Relaxed surfaces of Sr2VO3CoAs (P4/nmm)

Miller indices refer to the conventional cell with roughly a = 3.9 Å, c = 15.4 Å. A slab's termination, or an adsorbate's site, needn't be the most stable one. Unless it was free, the lattice is the bulk crystal's, which may come from another functional.

A (001) slab (4 As, 4 Co, 12 O, 8 Sr and 4 V atoms), relaxed in r2SCAN with the first 16 atoms held:
32
Lattice="3.912 0 0 0 3.912 0 0 0 43.9728" pbc="T T F"
O 2.934 2.934 6.454
Sr 0.978 0.978 6.691
V 2.934 2.934 8.359
O 2.934 0.978 8.539
O 0.978 2.934 8.539
Sr 0.978 0.978 10.219
As 2.934 2.934 11.813
Co 2.934 0.978 13.038
Co 0.978 2.934 13.038
As 0.978 0.978 14.263
Sr 2.934 2.934 15.856
O 2.934 0.978 17.506
O 0.978 2.934 17.506
V 0.978 0.978 17.693
Sr 2.934 2.934 19.406
O 0.978 0.978 19.625
O 2.934 2.934 21.847
Sr 0.978 0.978 22.065
V 2.934 2.934 23.78
O 2.934 0.978 23.967
O 0.978 2.934 23.967
Sr 0.978 0.978 25.618
As 2.934 2.934 27.212
Co 2.934 0.978 28.436
Co 0.978 2.934 28.436
As 0.978 0.978 29.662
Sr 2.934 2.934 31.235
O 2.934 0.978 32.918
O 0.978 2.934 32.918
V 0.978 0.978 33.097
Sr 2.934 2.934 34.765
O 0.978 0.978 35.002

A (001) slab with H added as an adsorbate (16 As, 16 Co, 1 H, 48 O, 32 Sr and 16 V atoms, net moment 0.5 μB), relaxed in r2SCAN with the first 64 atoms held:
129
Lattice="7.824 0 0 0 7.824 0 0 0 43.9728" pbc="T T F"
O 2.934 2.934 6.454
O 6.846 2.934 6.454
O 2.934 6.846 6.454
O 6.846 6.846 6.454
Sr 0.978 0.978 6.691
Sr 4.89 0.978 6.691
Sr 0.978 4.89 6.691
Sr 4.89 4.89 6.691
V 2.934 2.934 8.359
V 6.846 2.934 8.359
V 2.934 6.846 8.359
V 6.846 6.846 8.359
O 2.934 0.978 8.539
O 6.846 0.978 8.539
O 0.978 2.934 8.539
O 4.89 2.934 8.539
O 2.934 4.89 8.539
O 6.846 4.89 8.539
O 0.978 6.846 8.539
O 4.89 6.846 8.539
Sr 0.978 0.978 10.219
Sr 4.89 0.978 10.219
Sr 0.978 4.89 10.219
Sr 4.89 4.89 10.219
As 2.934 2.934 11.813
As 6.846 2.934 11.813
As 2.934 6.846 11.813
As 6.846 6.846 11.813
Co 2.934 0.978 13.038
Co 6.846 0.978 13.038
Co 0.978 2.934 13.038
Co 4.89 2.934 13.038
Co 2.934 4.89 13.038
Co 6.846 4.89 13.038
Co 0.978 6.846 13.038
Co 4.89 6.846 13.038
As 0.978 0.978 14.263
As 4.89 0.978 14.263
As 0.978 4.89 14.263
As 4.89 4.89 14.263
Sr 2.934 2.934 15.856
Sr 6.846 2.934 15.856
Sr 2.934 6.846 15.856
Sr 6.846 6.846 15.856
O 2.934 0.978 17.506
O 6.846 0.978 17.506
O 0.978 2.934 17.506
O 4.89 2.934 17.506
O 2.934 4.89 17.506
O 6.846 4.89 17.506
O 0.978 6.846 17.506
O 4.89 6.846 17.506
V 0.978 0.978 17.693
V 4.89 0.978 17.693
V 0.978 4.89 17.693
V 4.89 4.89 17.693
Sr 2.934 2.934 19.406
Sr 6.846 2.934 19.406
Sr 2.934 6.846 19.406
Sr 6.846 6.846 19.406
O 0.978 0.978 19.625
O 4.89 0.978 19.625
O 0.978 4.89 19.625
O 4.89 4.89 19.625
O 2.934 2.934 21.848
O 6.846 2.934 21.847
O 2.934 6.845 21.848
O 6.846 6.845 21.847
Sr 0.979 0.977 22.065
Sr 4.889 0.978 22.065
Sr 0.979 4.889 22.065
Sr 4.889 4.889 22.065
V 2.934 2.933 23.782
V 6.846 2.933 23.779
V 2.934 6.845 23.781
V 6.846 6.845 23.779
O 2.934 0.977 23.965
O 6.846 0.977 23.963
O 0.977 2.933 23.965
O 4.891 2.933 23.965
O 2.934 4.889 23.966
O 6.846 4.889 23.965
O 0.977 6.845 23.965
O 4.891 6.845 23.965
Sr 0.976 0.977 25.616
Sr 4.891 0.977 25.616
Sr 0.976 4.889 25.618
Sr 4.892 4.889 25.618
As 2.934 2.929 27.2
As 6.846 2.927 27.209
As 2.934 6.848 27.2
As 6.846 6.851 27.209
Co 2.932 0.977 28.431
Co 6.846 0.977 28.448
Co 0.982 2.924 28.43
Co 4.886 2.924 28.428
Co 2.934 4.889 28.416
Co 6.846 4.889 28.419
Co 0.982 6.854 28.43
Co 4.886 6.853 28.429
As 0.986 4.889 29.634
As 4.882 4.889 29.634
As 0.986 0.977 29.669
As 4.88 0.977 29.666
Sr 6.847 2.974 31.235
Sr 6.848 6.803 31.235
Sr 2.934 2.94 31.292
Sr 2.934 6.837 31.292
O 6.793 0.976 32.715
O 0.972 2.888 32.919
O 4.903 2.996 32.91
O 2.883 4.888 32.899
O 4.904 6.78 32.907
O 0.973 6.889 32.92
O 2.978 0.976 33.006
O 6.91 4.888 32.955
V 0.934 0.976 33.086
V 4.921 0.977 33.084
V 1.006 4.888 33.214
V 4.854 4.889 33.203
Sr 6.839 2.913 34.786
Sr 6.839 6.863 34.784
O 0.708 0.978 34.891
O 5.123 0.974 34.882
Sr 2.923 2.781 34.988
O 1.004 4.887 35.036
O 4.888 4.891 35.029
Sr 2.926 6.997 34.988
H 2.951 0.977 36.625

A (001) slab (16 As, 16 Co, 48 O, 32 Sr and 16 V atoms, net moment 0.1 μB), relaxed in r2SCAN with the first 64 atoms held:
128
Lattice="7.824 0 0 0 7.824 0 0 0 43.9728" pbc="T T F"
O 2.934 2.934 6.454
O 6.846 2.934 6.454
O 2.934 6.846 6.454
O 6.846 6.846 6.454
Sr 0.978 0.978 6.691
Sr 4.89 0.978 6.691
Sr 0.978 4.89 6.691
Sr 4.89 4.89 6.691
V 2.934 2.934 8.359
V 6.846 2.934 8.359
V 2.934 6.846 8.359
V 6.846 6.846 8.359
O 2.934 0.978 8.539
O 6.846 0.978 8.539
O 0.978 2.934 8.539
O 4.89 2.934 8.539
O 2.934 4.89 8.539
O 6.846 4.89 8.539
O 0.978 6.846 8.539
O 4.89 6.846 8.539
Sr 0.978 0.978 10.219
Sr 4.89 0.978 10.219
Sr 0.978 4.89 10.219
Sr 4.89 4.89 10.219
As 2.934 2.934 11.813
As 6.846 2.934 11.813
As 2.934 6.846 11.813
As 6.846 6.846 11.813
Co 2.934 0.978 13.038
Co 6.846 0.978 13.038
Co 0.978 2.934 13.038
Co 4.89 2.934 13.038
Co 2.934 4.89 13.038
Co 6.846 4.89 13.038
Co 0.978 6.846 13.038
Co 4.89 6.846 13.038
As 0.978 0.978 14.263
As 4.89 0.978 14.263
As 0.978 4.89 14.263
As 4.89 4.89 14.263
Sr 2.934 2.934 15.856
Sr 6.846 2.934 15.856
Sr 2.934 6.846 15.856
Sr 6.846 6.846 15.856
O 2.934 0.978 17.506
O 6.846 0.978 17.506
O 0.978 2.934 17.506
O 4.89 2.934 17.506
O 2.934 4.89 17.506
O 6.846 4.89 17.506
O 0.978 6.846 17.506
O 4.89 6.846 17.506
V 0.978 0.978 17.693
V 4.89 0.978 17.693
V 0.978 4.89 17.693
V 4.89 4.89 17.693
Sr 2.934 2.934 19.406
Sr 6.846 2.934 19.406
Sr 2.934 6.846 19.406
Sr 6.846 6.846 19.406
O 0.978 0.978 19.625
O 4.89 0.978 19.625
O 0.978 4.89 19.625
O 4.89 4.89 19.625
O 2.933 2.936 21.848
O 6.845 2.936 21.848
O 2.933 6.846 21.848
O 6.845 6.847 21.848
Sr 0.978 0.978 22.066
Sr 4.89 0.978 22.067
Sr 0.978 4.89 22.066
Sr 4.89 4.89 22.066
V 2.934 2.935 23.781
V 6.845 2.935 23.781
V 2.934 6.846 23.781
V 6.846 6.846 23.781
O 2.934 0.979 23.964
O 6.845 0.979 23.964
O 0.977 2.935 23.965
O 4.889 2.935 23.965
O 2.934 4.891 23.966
O 6.845 4.891 23.966
O 0.977 6.847 23.965
O 4.889 6.847 23.965
Sr 0.978 0.979 25.616
Sr 4.89 0.979 25.62
Sr 0.978 4.891 25.623
Sr 4.89 4.891 25.621
As 2.934 2.926 27.209
As 6.845 2.926 27.209
As 2.934 6.855 27.209
As 6.845 6.855 27.209
Co 0.977 2.915 28.433
Co 4.889 2.923 28.435
Co 2.938 4.891 28.413
Co 6.841 4.891 28.413
Co 0.977 6.866 28.433
Co 4.889 6.858 28.435
Co 2.93 0.979 28.455
Co 6.849 0.979 28.456
As 0.977 4.891 29.62
As 4.889 4.891 29.643
As 0.977 0.979 29.703
As 4.889 0.979 29.685
Sr 2.929 2.969 31.231
Sr 6.849 2.968 31.23
Sr 2.928 6.813 31.231
Sr 6.849 6.813 31.231
O 2.953 0.979 32.876
O 6.825 0.979 32.875
O 0.977 2.927 32.935
O 4.889 3 32.904
O 4.889 6.782 32.905
O 0.977 6.854 32.934
V 0.977 0.979 33.001
O 2.883 4.891 32.963
O 6.894 4.891 32.963
V 4.889 0.978 33.072
V 4.889 4.891 33.189
V 0.977 4.89 33.257
Sr 2.913 2.869 34.739
Sr 6.863 2.869 34.739
Sr 2.91 6.912 34.739
Sr 6.867 6.913 34.739
O 0.976 0.978 34.99
O 4.889 0.979 34.958
O 4.889 4.886 35.028
O 0.977 4.893 35.069
